Relaxed structures: amorphous SiO2/HfO2 with an oxide layer of 75% U and 25% Ac

Each slab has the added oxide between SiO2 below and HfO2 above. Learned potentials melted, quenched and relaxed it. DFT then relaxed only its middle, for up to 12 steps.

A slab (Ac2Hf24O117Si24U6), relaxed in r2SCAN:
173
Lattice="10.5 0 0 0 10.5 0 0 0 31" pbc="T T F"
O 0.204 5.249 5.476
O 2.096 7.242 5.609
O 9.776 2.42 5.731
O 10 7.893 5.832
O 7.37 8.236 5.815
O 7.091 1.838 5.877
O 4.869 7.239 5.945
O 8.949 10.359 5.94
Si 0.604 6.722 6.097
Si 10.411 3.842 6.313
Si 8.625 1.405 6.363
Si 8.78 8.806 6.413
O 4.255 3.054 6.481
Si 3.409 7.758 6.454
O 3.461 9.398 6.479
Si 6.324 7.329 6.667
Si 5.748 2.313 6.764
O 1.421 3.504 6.896
O 7.015 5.874 6.856
O 9.135 4.276 7.226
O 5.224 0.851 7.285
Si 2.862 2.906 7.403
Si 3.783 0.12 7.51
O 2.651 1.291 7.472
O 6.499 3.457 7.636
Si 7.624 4.631 7.68
O 0.657 6.54 7.714
O 3.221 7.095 7.932
O 8.755 1.414 8.006
O 6.136 8.044 8.131
O 8.639 8.682 8.062
Si 1.826 6.92 8.756
O 3.176 3.6 8.861
Si 7.291 8.768 9.021
O 3.758 9.966 8.971
O 7.843 4.937 9.244
O 7.026 10.352 9.269
Si 8.038 1.106 9.425
O 1.67 8.343 9.526
O 1.858 5.713 9.784
O 7.223 2.407 9.947
Si 3.025 4.637 10.061
Si 2.94 9.183 10.126
O 4.377 5.514 10.373
O 9.199 0.798 10.528
Si 7.828 3.829 10.503
O 7.558 8.129 10.464
O 3.927 8.132 10.894
O 9.328 3.372 11.063
O 2.383 10.277 11.143
O 2.522 3.899 11.394
Si 4.333 6.696 11.513
Si 9.704 1.881 11.646
O 6.961 4.257 11.815
O 0.782 1.681 11.958
O 5.757 6.865 12.278
Si 1.922 0.609 12.429
U 7.609 8.346 12.55
O 3.228 6.16 12.604
O 8.396 6.295 12.588
Si 2.755 4.617 12.828
O 8.867 1.558 13.008
O 9.55 8.912 13.035
O 3.243 1.276 13.085
O 6.708 9.889 13.156
O 3.949 3.76 13.489
O 1.316 10.124 13.546
U 6.989 5.423 13.621
O 1.439 4.514 13.761
Si 3.735 2.328 14.231
Si 0.073 9.352 14.229
O 7.178 7.532 14.358
Si 9.164 1.545 14.606
O 10.336 2.632 14.779
O 5.635 5.011 14.834
O 5.077 1.929 15.001
Si 1.153 3.522 15.027
O 9.713 0.036 15.082
O 2.442 2.545 15.223
O 7.922 4.272 15.196
O 0.494 8.245 15.256
O 7.836 1.687 15.498
Ac 6.151 10.2 15.726
O 0.885 4.409 16.337
U 6.529 3.477 16.484
O 5.47 8.207 16.685
O 3.838 0.144 16.994
O 4.726 3.756 17.207
Ac 0.948 6.891 17.216
O 10.438 1.547 17.371
O 6.072 1.609 17.568
O 9.423 8.449 17.569
O 6.719 5.482 17.713
O 3.32 6.242 17.749
U 10.051 10.178 17.667
O 1.459 9.291 17.925
O 7.959 3.182 18.032
O 9.52 5.336 18.017
Hf 5.237 6.871 18.008
Hf 0.223 3.453 18.085
U 3.982 1.424 18.303
O 2.259 2.743 18.26
O 8.069 10.467 18.518
Hf 3.216 4.58 18.968
O 1.236 4.88 19.17
U 8.15 5.205 19.416
Hf 7.149 1.906 19.613
O 4.593 2.806 19.569
O 5.871 8.008 19.552
O 0.239 0.086 19.698
O 5.784 0.404 19.806
O 9.804 3.272 19.824
O 0.616 7.59 19.795
O 4.729 5.654 19.869
O 3.201 0.303 19.955
O 8.274 7.291 19.973
Hf 1.84 9.17 20.048
Hf 7.402 9.301 20.224
O 6.877 3.913 20.262
O 8.26 0.921 20.858
O 3.326 8.156 20.91
O 2.86 4.294 20.952
O 9.331 5.346 21.107
Hf 0.726 4.113 21.212
Hf 5.024 7.35 21.344
Hf 9.999 7.323 21.399
Hf 10.068 0.471 21.546
Hf 4.839 3.858 21.518
O 8.92 9.115 21.543
Hf 4.621 0.678 21.579
O 6.109 2.128 21.784
O 0.692 2.176 21.921
O 6.06 9.154 21.861
O 0.942 9.325 21.89
O 3.646 2.208 22.044
O 5.914 5.647 22.048
O 0.985 5.911 22.035
O 4.947 0.446 23.604
O 10.198 0.447 23.603
O 4.947 3.946 23.605
O 10.197 3.945 23.6
O 4.947 7.445 23.602
O 10.196 7.452 23.602
O 7.476 0.444 23.802
O 2.226 0.45 23.797
O 2.226 3.949 23.799
O 7.474 3.943 23.799
O 7.475 7.447 23.8
O 2.225 7.451 23.794
Hf 1.111 2.199 24.085
Hf 6.36 2.193 24.089
Hf 1.111 5.701 24.082
Hf 6.361 5.695 24.087
Hf 1.108 9.201 24.083
Hf 6.361 9.196 24.088
Hf 3.695 0.447 25.189
Hf 8.948 0.445 25.191
Hf 3.697 3.948 25.19
Hf 8.948 3.944 25.186
Hf 3.695 7.449 25.186
Hf 8.947 7.448 25.188
O 2.55 2.2 25.614
O 4.992 2.196 25.562
O 7.801 2.196 25.616
O 10.243 2.199 25.558
O 2.551 5.701 25.609
O 4.993 5.7 25.562
O 7.803 5.695 25.611
O 10.244 5.7 25.556
O 2.544 9.2 25.613
O 4.986 9.196 25.556
O 7.796 9.196 25.621
O 10.239 9.201 25.558

A slab (Ac2Hf24O117Si24U6), relaxed in r2SCAN:
173
Lattice="10.5 0 0 0 10.5 0 0 0 30" pbc="T T F"
O 7.592 0.254 5.146
O 5.003 0.852 5.137
O 8.409 8.034 5.152
O 2.281 0.068 5.423
O 10.147 10.115 5.372
O 7.334 5.437 5.524
O 4.732 4.597 5.586
O 6.743 2.852 5.692
Si 8.635 9.6 5.674
Si 6.46 1.243 5.807
Si 3.574 0.929 5.935
O 3.147 2.494 5.89
O 2.041 4.934 5.86
O 9.927 5.965 5.957
Si 8.407 6.592 5.982
Si 6.264 4.363 6.142
Si 3.355 4.049 6.275
Si 0.918 10.482 6.321
Si 0.693 5.272 6.728
O 0.814 1.424 7.043
O 8.428 9.501 7.283
O 3.861 0.274 7.411
O 6.341 0.931 7.399
O 0.218 3.897 7.393
O 7.872 6.981 7.474
O 0.94 9.397 7.525
O 5.873 8.886 7.59
O 6.105 4.55 7.773
O 3.555 4.084 7.9
O 1.153 6.205 7.955
Si 7.405 8.448 7.979
Si 0.314 2.493 8.134
Si 5.293 10.36 8.051
O 9.287 2.164 8.527
Si 4.897 4.13 8.814
Si 0.668 9.424 9.143
Si 0.831 6.426 9.495
O 7.771 8.483 9.543
O 4.885 2.728 9.628
O 0.284 7.932 9.631
O 9.936 10.371 9.596
O 0.815 2.172 9.679
O 5.494 10.429 9.659
Si 9.788 1.447 9.897
O 4.689 5.332 9.925
O 10.18 5.454 10.083
O 1.914 9.901 10.06
O 2.195 6.16 10.289
Si 3.463 5.494 10.987
Si 8.091 8.238 11.105
O 4.474 8.621 11.116
Si 5.606 9.759 11.139
O 8.868 1.731 11.156
O 8.188 6.646 11.387
Si 9.439 5.622 11.514
O 6.628 3.136 11.575
Si 2.01 10.298 11.646
O 3 1.067 11.707
U 4.668 2.364 11.71
O 3.277 4.091 11.763
O 6.837 8.951 11.787
O 9.312 8.94 11.886
Si 8.124 2.831 12.105
O 8.969 4.21 12.058
O 5.507 0.463 12.211
O 3.708 6.46 12.295
O 0.598 0.185 12.372
Si 3.792 8.088 12.483
O 2.436 8.952 12.476
O 0.024 6.25 12.551
Si 10.043 9.69 13.114
O 4.764 2.831 13.529
O 8.134 2.254 13.574
O 4.609 8.199 13.842
Si 0.248 6.872 14.011
O 0.322 8.497 13.961
O 9.22 10.313 14.357
Ac 3.526 4.788 14.5
O 1.551 6.245 14.743
O 2.172 2.957 14.825
O 3.962 0.271 14.857
O 9.62 6.529 15.127
U 5.395 9.778 15.171
Hf 8.06 2.201 15.507
O 6.713 8.515 15.503
O 10.184 3.009 15.639
O 6.589 0.873 15.743
O 7.208 3.878 15.798
O 1.052 0.297 15.864
Ac 7.389 6.128 16.331
U 10.159 9.638 16.336
U 1.276 2.501 16.492
Hf 0.542 6.144 16.733
O 0.987 8.132 16.734
O 4.638 4.995 16.832
O 4.186 8.528 16.93
O 9.167 1.056 17.032
O 1.941 4.684 16.983
O 8.884 8.377 17.137
O 2.92 1.745 17.154
O 9.393 5.086 17.229
U 3.916 4.806 18.622
O 5.109 3.028 18.678
O 10.479 2.983 18.735
O 5.224 6.687 18.669
O 10.406 9.977 18.726
O 5.135 10.247 18.742
O 0.008 6.63 18.816
O 2.669 6.612 18.765
U 3.94 8.45 18.808
O 7.914 3.067 18.936
O 7.883 6.524 18.918
O 2.6 10.134 18.881
Hf 9.112 1.293 19.101
Hf 3.828 1.379 19.115
O 2.643 3.159 19.079
O 7.903 10.05 19.071
Hf 9.178 4.734 19.173
Hf 9.125 8.305 19.268
Hf 1.194 3.067 20.44
Hf 6.467 3.092 20.364
O 5.309 4.851 20.38
Hf 1.32 6.577 20.405
Hf 6.477 6.579 20.394
Hf 1.21 10.057 20.388
Hf 6.456 10.173 20.417
O 5.317 8.388 20.494
O 0.06 1.273 20.589
O 5.295 1.398 20.614
O 0.096 4.811 20.622
O 0.081 8.334 20.7
O 2.599 1.314 20.821
O 7.823 1.367 20.849
O 2.622 4.937 20.808
O 2.632 8.323 20.755
O 7.808 4.845 20.858
O 7.82 8.263 20.876
O 1.448 3.091 22.506
O 6.697 3.094 22.517
O 1.445 6.595 22.51
O 6.693 6.596 22.523
O 1.444 10.086 22.506
O 6.691 10.089 22.519
O 3.977 3.09 22.707
O 9.224 3.092 22.711
O 3.975 6.59 22.704
O 9.222 6.592 22.711
O 3.973 10.088 22.712
O 9.22 10.087 22.715
Hf 2.863 1.338 22.989
Hf 8.112 1.339 23.001
Hf 2.861 4.839 22.989
Hf 8.109 4.84 23.004
Hf 2.858 8.338 22.992
Hf 8.106 8.34 23.005
Hf 0.202 3.088 24.094
Hf 5.447 3.088 24.101
Hf 0.196 6.588 24.097
Hf 5.441 6.589 24.104
Hf 0.2 10.086 24.096
Hf 5.445 10.088 24.104
O 1.495 1.336 24.46
O 4.3 1.34 24.523
O 6.742 1.341 24.472
O 9.555 1.34 24.523
O 1.495 4.835 24.463
O 4.298 4.842 24.52
O 6.741 4.837 24.478
O 9.554 4.842 24.525
O 1.495 8.341 24.47
O 4.298 8.336 24.523
O 6.741 8.344 24.483
O 9.553 8.336 24.527

A slab (Ac2Hf24O117Si24U6), relaxed in r2SCAN:
173
Lattice="10.5 0 0 0 10.5 0 0 0 31" pbc="T T F"
O 1.678 7.81 5.414
O 2.26 10.498 5.647
O 1.025 2.388 5.856
O 1.518 5.007 5.912
O 9.948 6.637 5.879
O 4.038 8.484 6.066
O 7.526 5.428 6.185
Si 1.042 6.544 6.195
Si 2.509 8.99 6.172
Si 2.102 1.363 6.522
O 3.497 2.172 6.512
O 5.216 6.1 6.547
O 5.747 3.474 6.587
Si 0.705 3.779 6.631
O 9.637 4.157 6.605
O 5.687 0.768 6.672
Si 9.001 5.64 6.733
Si 6.244 4.941 7.032
Si 4.978 2.168 7.126
Si 4.938 7.596 7.074
O 6.199 8.6 7.346
O 2.074 9.091 7.724
O 1.365 6.654 7.794
Si 6.011 10.142 7.813
O 1.629 1.094 8.07
O 0.963 3.523 8.233
O 8.922 6.267 8.225
O 4.189 7.248 8.443
O 7.383 0.137 8.481
O 9.574 1.588 8.53
O 6.573 4.87 8.639
Si 1.471 7.997 8.72
O 4.911 2.234 8.769
O 4.709 10.22 8.839
Si 0.591 2.062 8.874
O 10.448 8.305 9.147
Si 8.236 1.189 9.349
Si 9.689 6.853 9.494
O 7.322 2.484 9.59
Si 4.318 1.051 9.769
Si 7.164 4.055 9.954
O 0.233 5.694 10.015
Si 3.884 7.107 10
O 2.353 7.681 10.053
O 2.802 1.093 10.354
O 0.415 2.725 10.411
O 8.695 4.32 10.474
O 3.928 5.562 10.472
O 8.558 7.143 10.593
Si 10.299 4.273 10.723
O 8.736 0.507 10.754
O 4.75 8.023 11.036
O 5.225 1.232 11.111
O 6.205 4.458 11.19
Si 4.689 4.808 11.745
O 6.666 9.756 11.816
O 1.771 9.452 11.964
O 4.059 3.349 12.103
Si 8.176 10.245 12.072
U 1.515 0.749 12.236
O 0.27 4.538 12.244
Si 8.401 7.391 12.173
Si 5.747 8.492 12.276
O 9.03 8.883 12.425
Si 4.606 1.863 12.474
O 6.846 7.327 12.555
O 1.143 2.286 13.008
O 4.439 5.788 12.974
O 3.422 0.94 13.069
O 9.091 6.305 13.103
O 8.478 0.653 13.377
Ac 2.899 7.514 13.355
Si 10.248 5.285 13.562
O 4.862 8.759 13.561
O 5.711 1.86 13.668
O 0.59 10.383 14.208
O 0.876 6.218 14.291
O 9.698 4.241 14.628
U 9.42 10.462 15.172
O 9.357 8.349 15.436
O 7.479 2.779 15.455
U 5.963 1.677 15.721
O 2.247 7.833 15.903
O 7.368 10.488 15.954
O 9.564 1.835 16.228
O 5.063 3.296 16.158
Hf 8.963 3.91 16.383
U 0.55 7.087 16.355
O 9.482 6.033 16.672
O 4.211 0.802 16.906
O 10.496 10.161 16.922
Ac 7.347 7.667 16.96
O 7.276 4.853 17.087
O 1.509 5.478 17.243
O 4.193 5.788 17.224
O 4.773 8.472 17.31
O 10.29 3.532 17.874
Hf 10.363 1.319 18.023
Hf 5.591 4.46 18.015
O 6.235 2.226 18.149
O 1.761 1.929 18.168
U 3.621 7.377 18.267
O 1.376 7.906 18.351
O 9.041 8.236 18.402
O 3.727 3.423 18.591
U 3.779 1.274 18.706
Hf 1.65 4.014 18.663
O 5.931 6.521 18.738
O 8.656 1.631 19.229
Si 7.052 1.398 19.296
O 3.255 9.829 19.289
O 6.579 10.344 19.334
O 2.702 5.762 19.601
Hf 10.471 8.255 19.669
O 0.023 10.481 19.767
O 6.277 4.441 20.055
O 10.095 6.347 20.185
O 0.566 3.34 20.385
O 4.378 7.659 20.404
O 3.255 1.527 20.49
Hf 6.157 6.517 20.727
O 6.451 1.831 20.769
O 7.17 8.145 21.069
Hf 9.981 1.323 21.212
O 1.832 8.271 21.164
Hf 2.824 10.049 21.329
Hf 10.024 4.808 21.39
Hf 2.903 6.546 21.442
Hf 6.613 9.959 21.382
O 8.799 3.018 21.581
Hf 6.931 3.57 21.704
O 8.375 0.308 21.931
O 7.968 5.429 21.89
O 1.213 0.588 22.008
O 4.746 5.731 22.012
O 4.724 10.383 21.96
O 1.278 5.547 22.066
O 2.989 4.249 23.637
O 6.491 4.249 23.639
O 9.991 4.251 23.64
O 2.991 9.499 23.626
O 6.488 9.502 23.627
O 9.991 9.505 23.625
O 2.99 1.526 23.821
O 6.49 1.526 23.824
O 9.99 1.53 23.822
O 2.991 6.773 23.832
O 6.492 6.774 23.83
O 9.991 6.776 23.82
Hf 1.239 0.411 24.108
Hf 4.739 0.41 24.107
Hf 8.24 0.412 24.107
Hf 1.24 5.659 24.121
Hf 4.74 5.659 24.122
Hf 8.241 5.659 24.122
Hf 2.99 2.992 25.217
Hf 6.49 2.991 25.219
Hf 9.991 2.992 25.22
Hf 2.991 8.248 25.213
Hf 6.492 8.248 25.213
Hf 9.991 8.246 25.207
O 1.24 1.842 25.639
O 4.739 1.843 25.637
O 8.24 1.843 25.641
O 1.242 4.285 25.593
O 4.739 4.285 25.591
O 8.239 4.285 25.595
O 1.236 7.098 25.643
O 4.741 7.098 25.645
O 8.244 7.099 25.642
O 1.239 9.537 25.579
O 4.738 9.539 25.58
O 8.237 9.538 25.576

A slab (Ac2Hf24O117Si24U6), relaxed in r2SCAN:
173
Lattice="10.5 0 0 0 10.5 0 0 0 30" pbc="T T F"
O 0.426 2.668 5.024
O 3.056 2.138 5.146
O 5.72 2.302 5.089
O 8.345 2.953 5.177
O 6.562 4.777 5.655
Si 6.883 3.196 5.784
Si 4.426 1.811 5.937
Si 9.728 3.36 5.885
Si 1.737 2.535 5.98
O 10.031 4.957 6.01
O 4.343 6.039 5.979
O 3.531 8.483 6.057
O 1.696 6.511 6.158
O 4.562 0.267 6.314
Si 3.181 6.99 6.559
O 1.871 3.975 6.748
Si 5.746 5.693 6.704
Si 0.891 5.282 6.85
O 1.403 1.349 7.056
O 6.633 6.939 7.192
Si 4.098 9.515 7.18
O 4.299 2.592 7.36
O 6.863 2.815 7.379
O 9.836 2.84 7.439
O 9.449 0.381 7.914
Si 0.095 1.511 8.012
O 5.412 4.876 8.065
O 5.341 8.984 8.069
Si 5.512 3.273 8.179
O 3.284 7.019 8.194
O 7.892 8.933 8.241
O 2.936 9.624 8.332
O 0.522 5.616 8.388
Si 6.588 8.017 8.396
Si 8.823 9.944 9.093
Si 2.827 8.239 9.172
O 0.382 1.789 9.548
O 5.346 2.725 9.692
O 1.397 7.736 9.675
Si 1.008 6.158 9.841
O 6.371 7.554 9.922
O 9.982 9.295 10.037
O 7.911 0.254 10.196
O 2.782 2.075 10.392
O 3.8 8.374 10.421
O 2.337 5.38 10.45
O 10.264 6.08 10.827
Si 1.281 1.747 10.874
Si 4.297 2.338 10.878
Si 5.152 7.713 10.986
O 1.258 0.224 11.421
O 4.798 6.189 11.361
Si 0.175 9.516 11.513
O 4.804 0.981 11.607
Si 3.52 5.221 11.562
Si 8.202 0.549 11.765
O 4.111 3.714 11.754
O 0.617 2.794 11.927
O 8.591 2.067 11.988
O 5.464 8.756 12.182
O 8.979 4.496 12.347
Si 9.526 6.015 12.278
O 0.86 8.338 12.36
O 9.396 10.102 12.394
O 8.589 7.238 12.609
Si 5.369 10.341 12.633
O 6.982 0.13 12.726
Si 9.665 3.072 12.674
O 2.955 5.592 13.033
O 0.268 5.894 13.427
U 1.636 7.146 14.026
O 4.72 10.425 14.082
O 4.992 2.698 14.165
O 9.827 2.851 14.263
Ac 8.257 8.743 14.502
O 2.117 3.22 14.572
O 2.896 8.387 14.576
U 3.724 4.157 14.763
O 5.281 5.231 14.756
O 8.246 5.906 14.939
O 0.147 7.96 15.319
O 7.037 0.492 15.401
O 0.523 0.728 15.546
O 2.632 5.949 15.58
U 5.374 1.246 15.735
O 6.42 7.639 15.857
U 0.404 2.418 16.063
U 7.012 5.722 16.24
O 3.818 2.196 16.325
O 6.473 3.036 16.538
O 0.576 4.075 16.693
Ac 4.04 7.972 16.813
O 9.147 9.616 16.958
Hf 10.496 8.219 17.302
O 5.152 10.178 17.271
O 8.932 1.97 17.394
O 5.432 5.599 17.405
O 8.96 6.851 17.382
O 8.343 4.344 17.473
O 1.852 9.134 17.532
Si 7.537 2.849 17.739
Hf 8.912 0.243 18.585
O 7.017 1.325 18.63
O 0.51 1.276 18.802
Hf 9.167 5.59 18.893
O 0.56 6.71 18.859
O 3.595 1.124 19.095
O 3.629 6.443 19.116
O 6.859 3.617 19.164
O 3.6 3.927 19.227
O 7.165 6.294 19.243
O 3.848 9.083 19.212
O 10.42 9.29 19.235
Hf 1.897 10.274 19.206
O 7.294 9.311 19.252
Hf 5.522 10.343 19.279
O 0.194 4.156 19.356
Hf 5.431 5.244 19.507
Hf 1.945 5.293 19.623
O 8.938 1.326 20.461
Hf 0.092 2.56 20.599
U 3.648 2.42 20.663
O 9.107 6.609 20.684
Hf 3.728 7.786 20.746
Hf 7.288 7.836 20.696
O 5.494 1.309 20.821
Hf 7.28 2.466 20.766
Hf 0.134 7.912 20.761
O 1.904 1.375 20.948
O 5.414 6.624 20.97
O 1.933 9.179 21.025
O 1.916 6.614 21.077
O 8.872 3.737 21.207
O 1.957 3.878 21.18
O 5.367 3.867 21.176
O 5.472 9.134 21.151
O 8.929 9.018 21.309
O 0.174 7.972 22.844
O 3.676 7.973 22.845
O 7.18 7.968 22.846
O 0.175 2.721 22.854
O 3.677 2.721 22.851
O 7.185 2.719 22.855
O 0.174 -0.001 23.038
O 3.679 -0.001 23.04
O 0.173 5.246 23.046
O 3.674 5.245 23.048
O 7.177 5.245 23.047
O 7.178 10.496 23.036
Hf 1.922 4.132 23.337
Hf 5.425 4.133 23.338
Hf 8.925 4.128 23.341
Hf 1.924 9.385 23.324
Hf 5.427 9.382 23.328
Hf 8.926 9.379 23.324
Hf 0.174 1.464 24.434
Hf 3.678 1.468 24.433
Hf 7.178 1.461 24.433
Hf 0.173 6.72 24.43
Hf 3.673 6.721 24.431
Hf 7.176 6.718 24.433
O 1.927 2.759 24.808
O 5.425 2.759 24.808
O 8.926 2.756 24.816
O 1.922 8.012 24.797
O 5.421 8.013 24.803
O 8.925 8.011 24.802
O 1.925 0.317 24.853
O 5.43 0.317 24.856
O 8.924 0.312 24.854
O 1.922 5.571 24.861
O 5.425 5.573 24.86
O 8.923 5.569 24.864

A slab (Ac2Hf24O117Si24U6), relaxed in r2SCAN:
173
Lattice="10.5 0 0 0 10.5 0 0 0 30" pbc="T T F"
O 8.34 2.939 5.029
O 9.342 5.638 5.268
O 2.795 9.296 5.459
O 4.373 0.968 5.617
O 0.444 3.66 5.627
O 0.24 7.899 5.592
Si 9.357 4.074 5.715
O 2.63 5.498 5.733
O 7.881 7.636 5.989
O 5.598 9.187 6.039
Si 9.432 7.019 6.136
O 2.979 3.093 6.234
O 5.832 3.13 6.157
Si 4.148 9.952 6.164
O 5.072 6.774 6.326
Si 1.552 8.604 6.332
Si 7.42 2.819 6.437
Si 1.805 4.212 6.359
Si 4.413 2.364 6.465
Si 6.339 7.835 6.603
Si 3.541 6.37 6.781
O 8.438 3.956 7.113
O 2.469 7.542 7.196
O 0.802 9.751 7.195
O 7.462 1.465 7.37
O 9.897 6.681 7.676
O 1.189 4.68 7.815
O 3.784 10.035 7.757
O 4.423 2.023 8.053
O 3.766 5.393 8.056
O 6.7 7.83 8.181
Si 0.62 0.262 8.435
O 9.77 1.144 8.421
O 1.883 1.278 8.435
Si 3.447 0.871 8.618
Si 0.252 5.694 8.676
Si 8.202 1.289 8.825
Si 3.206 5.913 9.523
O 1.586 6.36 9.511
Si 6.141 7.283 9.598
O 7.475 0.125 9.678
O 7.938 2.643 9.671
O 9.679 5.057 9.658
O 4.541 6.952 9.806
O 0.643 9.891 9.819
O 7.264 6.197 10.002
O 3.771 0.506 10.18
O 3.357 4.66 10.512
O 5.644 3.497 10.727
Si 8.614 5.638 10.728
O 6.318 8.511 10.655
O 8.979 8.969 10.936
Si 7.513 9.596 10.931
Si 7.185 3.124 11.004
Si 10.315 9.882 11.233
Si 4.519 4.314 11.568
O 7.99 4.403 11.592
Si 3.459 0.76 11.774
O 9.947 0.807 11.802
O 9.418 6.437 11.843
O 2.688 6.962 11.925
O 2.272 1.747 11.991
O 7.31 2.072 12.188
O 0.991 4.607 12.34
O 5.102 5.569 12.391
O 0.627 8.992 12.38
O 7.033 10.054 12.418
O 4.914 0.965 12.488
O 3.022 9.86 12.613
U 1.1 6.456 12.822
O 3.968 3.483 12.862
Ac 4.868 8.042 12.86
Si 6.447 0.979 12.986
O 7.249 7.094 13.078
Ac 0.453 2.39 13.353
Si 1.688 9.519 13.538
U 8.113 5.735 13.944
O 8.998 4.052 14.057
O 10.235 6.438 14.232
O 2.015 8.17 14.37
O 1.145 0.166 14.504
O 6.729 1.263 14.534
O 6.481 4.108 14.536
U 4.437 4.553 14.565
O 2.486 5.6 14.556
O 5.112 6.577 14.759
O 5.386 9.395 15.123
O 9.592 1.802 15.601
O 7.671 7.131 15.608
O 4.401 2.207 15.667
Hf 7.873 2.824 15.702
O 1.988 3.034 15.691
O 9.217 9.448 15.917
Hf 5.548 0.626 16.323
Hf 5.725 7.78 16.293
U 1.883 6.854 16.39
O 8.27 4.625 16.486
O 4.284 4.705 16.458
U 10.438 0.044 16.622
O 0.014 6.659 16.712
O 3.676 7.391 16.797
O 6.996 1.727 17.038
U 2.989 2.874 17.225
Hf 8.501 6.371 17.391
O 1.42 0.941 17.487
O 1.383 8.695 17.532
O 2.023 5.199 17.615
O 5.77 9.287 17.806
O 4.342 0.995 17.945
O 6.478 6.654 17.851
O 9.475 0.361 18.462
O 0.825 3.117 18.66
O 3.946 3.386 18.734
O 9.488 5.504 18.895
O 8.577 7.948 19.003
Si 1.834 8.749 19.145
Hf 0.865 4.924 19.363
O 3.234 9.477 19.366
Hf 6.552 7.862 19.492
Hf 0.687 1.322 19.601
O 1.961 7.172 19.642
Hf 4.898 10.451 19.56
O 0.733 9.716 19.808
O 6.966 9.792 20.168
O 2.356 1.719 20.439
Hf 9.018 9.86 20.415
O 2.433 4.686 20.592
O 7.127 6.364 20.577
Hf 9.028 6.468 20.714
O 4.868 7.931 20.701
Hf 3.77 3.022 20.797
Hf 3.606 6.34 20.864
O 9.874 1.108 21.049
O 4.992 1.395 20.96
O 4.835 4.832 21.173
O 10.322 4.963 21.165
O 9.825 8.227 21.246
O 3.62 3.005 22.839
O 8.871 3.005 22.829
O 3.621 6.504 22.841
O 8.872 6.504 22.829
O 3.62 10.007 22.84
O 8.87 10.006 22.83
O 0.898 3.002 23.03
O 6.146 3.001 23.035
O 0.899 6.502 23.028
O 6.146 6.5 23.033
O 0.897 10 23.031
O 6.145 10.001 23.035
Hf 5.032 1.251 23.327
Hf 10.285 1.251 23.315
Hf 5.032 4.75 23.326
Hf 10.284 4.751 23.314
Hf 5.034 8.25 23.325
Hf 10.285 8.251 23.314
Hf 2.367 3 24.422
Hf 7.622 3 24.416
Hf 2.367 6.5 24.422
Hf 7.621 6.5 24.416
Hf 2.368 10 24.423
Hf 7.622 9.999 24.417
O 6.475 1.25 24.848
O 1.221 1.251 24.843
O 3.662 1.254 24.799
O 8.915 1.253 24.787
O 1.22 4.752 24.844
O 3.662 4.751 24.798
O 6.474 4.75 24.847
O 8.914 4.753 24.785
O 1.22 8.249 24.844
O 6.474 8.249 24.848
O 3.662 8.253 24.796
O 8.914 8.252 24.784
